Relaxed crystal structures

Y11Pd4Cd9 (Cmmm), relaxed in r2SCAN:
{"group": "Cmmm", "cell": {"a": 14.628, "b": 21.971, "c": 3.624}, "sites": [["Y", "2a", 0, 0, 0], ["Y", "4g", 0.3032, 0, 0], ["Y", "4i", 0, 0.1632, 0], ["Y", "4i", 0, 0.3698, 0], ["Y", "8p", 0.244, 0.1701, 0], ["Pd", "8q", 0.1501, 0.3999, 0.5], ["Cd", "2c", 0.5, 0, 0.5], ["Cd", "8q", 0.1043, 0.2626, 0.5], ["Cd", "8q", 0.1435, 0.0713, 0.5]]}

Ba3PdCd3 (C2/m), relaxed in r2SCAN:
{"group": "C2/m", "cell": {"a": 12.413, "b": 4.578, "c": 17.739, "beta": 105.86}, "sites": [["Ba", "4i", 0.0166, 0, 0.3938], ["Ba", "4i", 0.1079, 0, 0.9194], ["Ba", "4i", 0.2409, 0, 0.2467], ["Pd", "4i", 0.2874, 0, 0.6194], ["Cd", "4i", 0.3153, 0, 0.4631], ["Cd", "4i", 0.3981, 0, 0.9191], ["Cd", "4i", 0.4672, 0, 0.7596]]}

Ba3PdCd3 (Imm2), relaxed in r2SCAN:
{"group": "Imm2", "cell": {"a": 4.661, "b": 5.063, "c": 21.174}, "sites": [["Ba", "2b", 0, 0.5, 0.5], ["Ba", "2a", 0, 0, 0.6677], ["Ba", "2a", 0, 0, 0.3085], ["Pd", "2b", 0, 0.5, 0.0664], ["Cd", "2b", 0, 0.5, 0.937], ["Cd", "2a", 0, 0, 0.1257], ["Cd", "2a", 0, 0, 0.8599]]}

Ba3PdCd3 (Imm2), relaxed in PBEsol:
{"group": "Imm2", "cell": {"a": 4.543, "b": 4.992, "c": 20.809}, "sites": [["Ba", "2b", 0, 0.5, 0.5], ["Ba", "2a", 0, 0, 0.6683], ["Ba", "2a", 0, 0, 0.3069], ["Pd", "2b", 0, 0.5, 0.0663], ["Cd", "2b", 0, 0.5, 0.9357], ["Cd", "2a", 0, 0, 0.1261], ["Cd", "2a", 0, 0, 0.8587]]}

SrPdCd4 (Pmma), relaxed in r2SCAN:
{"group": "Pmma", "cell": {"a": 8.748, "b": 4.33, "c": 7.511}, "sites": [["Sr", "2e", 0.25, 0, 0.4001], ["Pd", "2e", 0.25, 0, 0.7956], ["Cd", "2a", 0, 0, 0], ["Cd", "2f", 0.25, 0.5, 0.0474], ["Cd", "4j", 0.0551, 0.5, 0.6976]]}

LiPdCd3 (Cmcm), relaxed in r2SCAN:
{"group": "Cmcm", "cell": {"a": 4.519, "b": 17.489, "c": 4.517}, "sites": [["Li", "4c", 0, 0.1581, 0.25], ["Pd", "4c", 0, 0.3461, 0.25], ["Cd", "4c", 0, 0.559, 0.25], ["Cd", "4c", 0, 0.7498, 0.25], ["Cd", "4c", 0, 0.9408, 0.25]]}

Mg2PdCd2 (I4/mmm), relaxed in r2SCAN:
{"group": "I4/mmm", "cell": {"a": 3.261, "c": 17.613}, "sites": [["Mg", "4e", 0, 0, 0.4159], ["Pd", "2a", 0, 0, 0], ["Cd", "4e", 0, 0, 0.1945]]}

Mg2PdCd2 (I4/mmm), relaxed in r2SCAN:
{"group": "I4/mmm", "cell": {"a": 3.495, "c": 15.795}, "sites": [["Cd", "4e", 0, 0, 0.4095], ["Pd", "2a", 0, 0, 0], ["Mg", "4e", 0, 0, 0.1902]]}

DyPdCd2 (Cmcm), relaxed in r2SCAN:
{"group": "Cmcm", "cell": {"a": 4.105, "b": 9.807, "c": 8.488}, "sites": [["Dy", "4c", 0, 0.0648, 0.25], ["Pd", "4c", 0, 0.7742, 0.25], ["Cd", "8f", 0, 0.3577, 0.0468]]}

SrPdCd4 (Cmcm), relaxed in r2SCAN:
{"group": "Cmcm", "cell": {"a": 4.458, "b": 16.914, "c": 7.654}, "sites": [["Sr", "4c", 0, 0.1255, 0.25], ["Pd", "4c", 0, 0.7649, 0.25], ["Cd", "4c", 0, 0.9273, 0.25], ["Cd", "8f", 0, 0.3181, 0.0587], ["Cd", "4b", 0, 0.5, 0]]}
